Relaxed point defects in Be2InTe2As (Cmc21)

Each is one defect in a periodic cell, named by the atoms that it adds and removes. Nearby atoms may have rearranged, and its site needn't be the most stable one. Unless it was free, the lattice is the bulk crystal's, which may come from another functional.

Hf in place of one In atom (As8Be16HfIn7Te16, charge +1), loosely relaxed in r2SCAN+rVV10:
48
Lattice="0 7.0526 -6.7339 0 7.0526 6.7339 12.1411 0 0" pbc="T T T"
Te 8.243 5.946 -4.437
Te 3.895 5.955 -4.435
As 12.14 5.663 -4.059
As 6.072 9.121 -4.115
Be 1.971 4.711 -3.546
Be 10.167 4.709 -3.545
Hf 0.005 8.166 -3.451
Be 4.158 8.199 -3.502
Be 7.983 8.194 -3.504
In 6.066 4.512 -3.287
Te 2.204 4.596 -1.083
Te 9.933 4.589 -1.083
Te 3.891 8.125 -1.056
Te 8.244 8.126 -1.059
Te 2.191 11.665 -1.063
Te 9.948 11.66 -1.062
As 0 8.475 -0.902
As 0 1.454 -0.745
As 6.069 4.974 -0.736
As 6.071 12.029 -0.749
Be 1.968 2.322 -0.213
Be 10.175 2.319 -0.208
Be 4.118 5.849 -0.161
Be 8.022 5.847 -0.162
Be 1.955 9.375 -0.207
Be 10.183 9.373 -0.208
Be 4.125 12.908 -0.164
Be 8.017 12.908 -0.166
In 12.137 6 0.007
In 6.067 2.504 0.06
In 6.068 9.572 0.081
In 12.139 13.086 0.059
Te 2.227 2.447 2.289
Te 9.917 2.446 2.295
Te 3.875 5.969 2.3
Te 8.266 5.962 2.298
Te 2.175 9.494 2.268
Te 9.96 9.497 2.268
As 0 5.627 2.591
As 6.07 9.105 2.628
Be 1.951 4.776 3.217
Be 10.192 4.773 3.217
Be 4.107 8.248 3.195
Be 8.033 8.247 3.195
In 6.069 4.538 3.432
In 12.137 8.086 3.419
Te 3.886 8.12 5.659
Te 8.252 8.125 5.659

Hf in place of one In atom (As8Be16HfIn7Te16, charge -1), loosely relaxed in r2SCAN+rVV10:
48
Lattice="0 7.0526 -6.7339 0 7.0526 6.7339 12.1411 0 0" pbc="T T T"
Te 8.274 5.946 -4.46
Te 3.88 5.969 -4.412
Te 1.873 9.31 -4.285
As 5.981 9.115 -4.105
As 0.041 5.683 -3.959
Be 7.967 8.238 -3.598
Be 10.22 4.675 -3.508
Be 3.987 8.261 -3.527
Be 1.977 4.696 -3.436
In 6.078 4.536 -3.298
Hf 11.611 7.971 -2.782
Te 9.787 4.353 -1.113
Te 8.495 8.069 -1.143
Te 2.287 11.774 -1.098
Te 9.977 11.758 -1.13
Te 3.898 1.1 -1.011
Te 2.202 4.557 -0.992
Te 3.928 8.125 -1.036
As 0.002 1.4 -0.777
As 6.059 5.025 -0.742
As 0.261 9.062 -0.744
As 6.106 11.977 -0.742
In 11.978 6.182 -0.366
Be 10.154 2.184 -0.206
Be 8.064 5.782 -0.198
Be 10.322 9.548 -0.188
Be 4.185 12.943 -0.152
Be 8.033 12.874 -0.192
Be 1.902 2.3 -0.056
Be 4.085 5.839 -0.132
In 6.174 9.502 0.045
Be 2.211 9.58 -0.03
In 6.087 2.549 0.07
In 0.062 13.079 0.178
Te 9.896 2.44 2.255
As 12.126 5.634 2.336
Te 3.848 5.928 2.324
Te 8.254 5.966 2.266
Te 9.983 9.493 2.255
Te 2.261 9.512 2.388
As 6.1 9.103 2.623
Be 1.855 4.65 3.133
Be 10.224 4.772 3.114
Be 4.145 8.216 3.248
Be 8.058 8.242 3.178
In 6.068 4.534 3.424
In 0.026 7.999 3.386
Te 8.204 8.064 5.645

Hf in place of one In atom (As8Be16HfIn7Te16, charge -3), relaxed in r2SCAN+rVV10:
48
Lattice="0 7.0526 -6.7339 0 7.0526 6.7339 12.1411 0 0" pbc="T T T"
Te 8.225 5.926 -4.498
Te 3.859 5.975 -4.393
Te 1.87 9.347 -4.303
As 0.021 5.657 -3.959
As 5.983 9.131 -4.017
Be 8.003 8.233 -3.641
Be 10.184 4.678 -3.528
Be 3.946 8.258 -3.488
Be 1.962 4.686 -3.431
In 6.049 4.497 -3.275
Hf 11.659 7.941 -2.69
Te 8.979 7.847 -1.42
Te 9.857 11.786 -1.165
Te 9.858 4.322 -1.112
Te 3.685 8.067 -1.055
Te 2.266 11.807 -1.091
Te 3.881 1.121 -0.962
Te 2.25 4.485 -0.989
As 12.122 1.355 -0.79
As 6.088 5.108 -0.732
As 0.176 9.2 -0.685
As 6.006 11.936 -0.665
In 12.086 6.178 -0.365
Be 10.147 2.158 -0.215
Be 8.14 5.79 -0.24
In 6.327 9.228 -0.175
Be 10.238 9.585 -0.221
Be 7.9 12.894 -0.216
Be 1.878 2.267 -0.058
Be 4.079 5.863 -0.129
Be 4.167 12.973 -0.131
Be 2.151 9.605 -0.02
In 6.065 2.619 0.139
In 12.13 13.031 0.17
Te 9.943 2.423 2.227
Te 8.224 5.986 2.242
Te 9.888 9.491 2.237
As 12.114 5.64 2.348
Te 3.84 5.95 2.335
Te 2.244 9.503 2.403
As 6.011 9.134 2.577
Be 1.854 4.673 3.137
Be 10.189 4.766 3.083
Be 7.937 8.271 3.189
Be 4.14 8.238 3.308
In 12.112 8.028 3.357
In 6.046 4.566 3.517
Te 8.149 8.096 5.659

Hf in place of one In atom (As8Be16HfIn7Te16, charge -2, atomic moments summing to 0.6 μB), relaxed in r2SCAN+rVV10:
48
Lattice="0 7.0526 -6.7339 0 7.0526 6.7339 12.1411 0 0" pbc="T T T"
Te 8.251 5.935 -4.487
Te 3.87 5.98 -4.401
Te 1.867 9.328 -4.288
As 5.986 9.125 -4.075
As 0.027 5.672 -3.947
Be 7.997 8.242 -3.637
Be 10.2 4.675 -3.518
Be 3.968 8.274 -3.511
Be 1.971 4.699 -3.429
In 6.065 4.531 -3.289
Hf 11.549 7.919 -2.695
Te 8.781 7.952 -1.3
Te 9.812 4.325 -1.118
Te 2.276 11.791 -1.089
Te 9.934 11.769 -1.144
Te 3.895 1.116 -0.985
Te 2.237 4.541 -0.989
Te 3.869 8.125 -1.039
As 0.008 1.388 -0.78
As 6.08 5.068 -0.737
As 0.25 9.1 -0.726
As 6.058 11.967 -0.714
In 12.021 6.16 -0.346
Be 10.158 2.166 -0.213
Be 8.112 5.782 -0.219
Be 10.323 9.568 -0.2
Be 7.977 12.876 -0.209
Be 4.094 5.867 -0.13
Be 4.173 12.96 -0.14
Be 1.904 2.3 -0.044
In 6.275 9.41 -0.019
Be 2.204 9.591 -0.03
In 6.09 2.586 0.095
In 0.033 13.067 0.185
Te 9.922 2.439 2.229
Te 9.949 9.49 2.244
Te 3.85 5.945 2.332
Te 8.244 5.978 2.253
As 12.127 5.634 2.354
Te 2.254 9.514 2.395
As 6.059 9.123 2.622
Be 1.863 4.654 3.135
Be 10.212 4.767 3.102
Be 8.007 8.256 3.183
Be 4.14 8.231 3.279
In 0.008 8.012 3.378
In 6.063 4.548 3.458
Te 8.187 8.071 5.649

Hf in place of one In atom (As8Be16HfIn7Te16, atomic moments summing to 0.6 μB), loosely relaxed in r2SCAN+rVV10:
48
Lattice="0 7.0526 -6.7339 0 7.0526 6.7339 12.1411 0 0" pbc="T T T"
Te 3.882 5.969 -4.439
Te 8.25 5.961 -4.442
As 12.135 5.606 -4.081
As 6.069 9.11 -4.109
Be 1.963 4.709 -3.546
Be 10.168 4.705 -3.547
Be 4.119 8.245 -3.535
Be 8.018 8.241 -3.541
Hf 0.002 8.101 -3.372
In 6.064 4.53 -3.305
Te 2.192 4.606 -1.08
Te 9.947 4.6 -1.082
Te 3.878 8.129 -1.072
Te 8.261 8.131 -1.076
Te 2.194 11.665 -1.075
Te 9.944 11.66 -1.074
As 0 8.515 -0.805
As 6.068 12.028 -0.751
As 12.136 1.454 -0.744
As 6.069 4.976 -0.746
Be 1.956 2.335 -0.186
Be 10.175 2.335 -0.186
Be 4.116 5.854 -0.169
Be 8.026 5.852 -0.172
Be 1.954 9.387 -0.173
Be 10.189 9.388 -0.176
Be 4.118 12.907 -0.169
Be 8.02 12.907 -0.174
In 12.139 6.041 0.02
In 6.064 2.507 0.069
In 6.069 9.557 0.06
In 12.138 13.084 0.075
Te 2.199 2.435 2.288
Te 9.942 2.426 2.284
Te 3.878 5.973 2.297
Te 8.264 5.958 2.295
Te 2.192 9.488 2.293
Te 9.936 9.49 2.29
As -0.001 5.6 2.595
As 6.068 9.116 2.618
Be 1.956 4.733 3.188
Be 10.188 4.724 3.189
Be 4.115 8.245 3.2
Be 8.019 8.239 3.195
In 6.065 4.528 3.425
In 12.133 8.066 3.424
Te 3.881 8.128 5.662
Te 8.247 8.131 5.657

Hf in place of one In atom (As8Be16HfIn7Te16, charge +1), relaxed in HSE06:
48
Lattice="0 7.0526 -6.7339 0 7.0526 6.7339 12.1411 0 0" pbc="T T T"
Te 3.891 5.961 -4.434
Te 8.248 5.953 -4.437
As 12.139 5.659 -4.056
As 6.071 9.119 -4.115
Be 1.979 4.711 -3.544
Be 10.159 4.709 -3.543
Be 4.151 8.199 -3.502
Be 7.99 8.195 -3.504
Hf 0.003 8.157 -3.443
In 6.066 4.517 -3.295
Te 2.21 4.593 -1.083
Te 9.93 4.588 -1.081
Te 3.887 8.12 -1.057
Te 8.249 8.12 -1.059
Te 2.19 11.663 -1.06
Te 9.95 11.659 -1.056
As -0.001 8.48 -0.895
As -0.001 1.458 -0.752
As 6.068 4.971 -0.737
As 6.069 12.028 -0.748
Be 1.971 2.324 -0.214
Be 10.171 2.323 -0.209
Be 8.026 5.848 -0.16
Be 4.114 5.85 -0.158
Be 1.963 9.377 -0.206
Be 10.175 9.375 -0.206
Be 4.118 12.911 -0.164
Be 8.023 12.909 -0.167
In 12.138 5.995 -0.001
In 6.067 2.496 0.054
In 6.067 9.565 0.074
In 12.138 13.096 0.056
Te 2.225 2.447 2.289
Te 9.919 2.45 2.295
Te 3.871 5.968 2.304
Te 8.272 5.963 2.3
Te 2.182 9.498 2.269
Te 9.956 9.5 2.272
As 0 5.631 2.589
As 6.07 9.104 2.627
Be 1.952 4.771 3.218
Be 10.19 4.77 3.22
Be 4.103 8.243 3.196
Be 8.037 8.243 3.195
In 6.069 4.539 3.429
In 12.138 8.094 3.411
Te 3.881 8.118 5.661
Te 8.259 8.12 5.659

Hf in place of one In atom (As8Be16HfIn7Te16, atomic moments summing to 0.6 μB), relaxed in HSE06:
48
Lattice="0 7.0526 -6.7339 0 7.0526 6.7339 12.1411 0 0" pbc="T T T"
Te 3.882 5.971 -4.441
Te 8.259 5.966 -4.444
As 12.14 5.597 -4.082
As 6.069 9.111 -4.114
Be 1.973 4.705 -3.55
Be 10.166 4.702 -3.548
Be 4.111 8.245 -3.543
Be 8.028 8.244 -3.547
Hf 0.002 8.094 -3.36
In 6.068 4.534 -3.316
Te 2.201 4.605 -1.086
Te 9.941 4.598 -1.084
Te 3.876 8.127 -1.076
Te 8.266 8.13 -1.08
Te 2.196 11.661 -1.075
Te 9.946 11.659 -1.072
As 12.139 1.457 -0.752
As 6.07 4.976 -0.753
As -0.001 8.514 -0.789
As 6.069 12.026 -0.754
Be 1.964 2.339 -0.192
Be 10.174 2.337 -0.189
Be 4.113 5.858 -0.172
Be 8.03 5.856 -0.176
Be 1.961 9.388 -0.173
Be 10.181 9.39 -0.173
Be 4.114 12.909 -0.172
Be 8.027 12.908 -0.175
In 12.139 6.03 0.017
In 6.067 2.504 0.061
In 6.069 9.552 0.051
In 12.14 13.086 0.067
Te 2.199 2.441 2.279
Te 9.942 2.437 2.281
Te 3.876 5.971 2.296
Te 8.268 5.963 2.291
Te 2.201 9.488 2.292
Te 9.935 9.491 2.293
As 0 5.604 2.596
As 6.07 9.115 2.614
Be 1.959 4.727 3.187
Be 10.184 4.723 3.188
Be 4.113 8.239 3.197
Be 8.027 8.237 3.195
In 6.068 4.532 3.418
In 12.137 8.074 3.415
Te 3.882 8.125 5.66
Te 8.256 8.127 5.657

Hf in place of one In atom (As8Be16HfIn7Te16, charge -1), relaxed in HSE06:
48
Lattice="0 7.0526 -6.7339 0 7.0526 6.7339 12.1411 0 0" pbc="T T T"
Te 8.276 5.95 -4.454
Te 3.88 5.969 -4.41
Te 1.893 9.321 -4.287
As 5.996 9.116 -4.109
As 0.05 5.674 -3.969
Be 7.981 8.234 -3.587
Be 10.217 4.683 -3.502
Be 4 8.258 -3.528
Be 1.989 4.69 -3.437
In 6.076 4.536 -3.306
Hf 11.647 7.973 -2.796
Te 9.783 4.37 -1.105
Te 8.469 8.071 -1.127
Te 9.964 11.744 -1.12
Te 2.282 11.763 -1.094
Te 3.895 1.09 -1.012
Te 2.221 4.547 -0.995
Te 3.918 8.125 -1.035
As 0 1.401 -0.781
As 0.244 9.087 -0.76
As 6.06 5.017 -0.746
As 6.1 11.981 -0.744
In 11.988 6.168 -0.381
Be 10.151 2.195 -0.203
Be 8.06 5.791 -0.19
Be 10.302 9.541 -0.185
Be 4.171 12.939 -0.152
Be 8.034 12.88 -0.19
Be 1.91 2.295 -0.064
Be 4.088 5.843 -0.132
In 6.149 9.506 0.046
Be 2.203 9.577 -0.033
In 6.082 2.542 0.062
In 0.053 13.072 0.164
Te 9.894 2.444 2.26
As 12.124 5.638 2.34
Te 3.849 5.93 2.325
Te 8.266 5.963 2.274
Te 9.984 9.501 2.265
Te 2.264 9.508 2.389
As 6.099 9.098 2.623
Be 1.861 4.656 3.134
Be 10.224 4.763 3.125
Be 4.14 8.214 3.249
Be 8.065 8.239 3.178
In 6.067 4.535 3.421
In 0.021 8.008 3.385
Te 8.214 8.066 5.647

Hf in place of one In atom (As8Be16HfIn7Te16, charge -2, atomic moments summing to 0.6 μB), loosely relaxed in HSE06:
48
Lattice="0 7.0526 -6.7339 0 7.0526 6.7339 12.1411 0 0" pbc="T T T"
Te 8.252 5.938 -4.484
Te 3.876 5.979 -4.397
Te 1.891 9.348 -4.29
As 5.993 9.126 -4.083
As 0.027 5.66 -3.949
Be 8.006 8.239 -3.639
Be 10.191 4.676 -3.511
Be 3.975 8.268 -3.509
Be 1.981 4.696 -3.427
In 6.06 4.528 -3.297
Hf 11.556 7.916 -2.692
Te 8.793 7.931 -1.311
Te 9.811 4.335 -1.108
Te 2.271 11.78 -1.083
Te 9.934 11.759 -1.13
Te 3.9 1.115 -0.98
Te 2.251 4.529 -0.989
Te 3.857 8.119 -1.037
As 0.006 1.39 -0.792
As 6.077 5.063 -0.743
As 0.244 9.109 -0.734
As 6.057 11.983 -0.721
In 12.03 6.149 -0.352
Be 10.155 2.173 -0.215
Be 8.11 5.782 -0.215
Be 10.313 9.559 -0.199
Be 7.985 12.885 -0.209
Be 4.091 5.87 -0.13
Be 4.16 12.961 -0.14
Be 1.91 2.294 -0.05
In 6.253 9.418 -0.021
Be 2.201 9.587 -0.029
In 6.082 2.58 0.085
In 0.028 13.068 0.176
Te 9.9 2.462 2.223
Te 3.852 5.949 2.333
Te 8.251 5.973 2.258
Te 9.957 9.496 2.251
As 12.124 5.64 2.361
Te 2.251 9.515 2.398
As 6.06 9.11 2.63
Be 1.869 4.663 3.139
Be 10.21 4.768 3.115
Be 8.02 8.252 3.183
Be 4.129 8.229 3.283
In 0.005 8.021 3.374
In 6.055 4.549 3.456
Te 8.19 8.075 5.65

Hf in place of one In atom (As8Be16HfIn7Te16, charge -3), relaxed in HSE06:
48
Lattice="0 7.0526 -6.7339 0 7.0526 6.7339 12.1411 0 0" pbc="T T T"
Te 8.227 5.93 -4.495
Te 3.857 5.973 -4.394
Te 1.889 9.361 -4.306
As 0.021 5.648 -3.961
As 5.99 9.135 -4.021
Be 8.012 8.232 -3.642
Be 10.176 4.678 -3.524
Be 3.95 8.254 -3.491
Be 1.969 4.682 -3.432
In 6.045 4.497 -3.282
Hf 11.669 7.942 -2.697
Te 8.993 7.833 -1.433
Te 9.855 11.78 -1.152
Te 9.85 4.329 -1.106
Te 3.668 8.063 -1.062
Te 2.263 11.798 -1.086
Te 3.873 1.118 -0.962
Te 2.26 4.481 -0.992
As 12.121 1.357 -0.792
As 6.084 5.107 -0.734
As 0.168 9.208 -0.698
As 6.006 11.945 -0.663
In 12.087 6.166 -0.373
Be 10.146 2.168 -0.207
Be 8.138 5.797 -0.233
In 6.328 9.217 -0.191
Be 10.228 9.577 -0.222
Be 7.906 12.902 -0.213
Be 1.884 2.269 -0.061
Be 4.073 5.87 -0.128
Be 4.157 12.973 -0.134
Be 2.145 9.601 -0.023
In 6.061 2.613 0.129
In 12.129 13.029 0.165
Te 9.941 2.431 2.235
Te 9.889 9.493 2.242
Te 3.837 5.956 2.337
Te 8.232 5.985 2.25
As 12.111 5.643 2.354
Te 2.245 9.501 2.403
As 6.011 9.126 2.586
Be 1.859 4.677 3.139
Be 10.186 4.762 3.095
Be 7.945 8.268 3.196
Be 4.132 8.238 3.311
In 12.111 8.036 3.355
In 6.042 4.571 3.518
Te 8.16 8.099 5.667
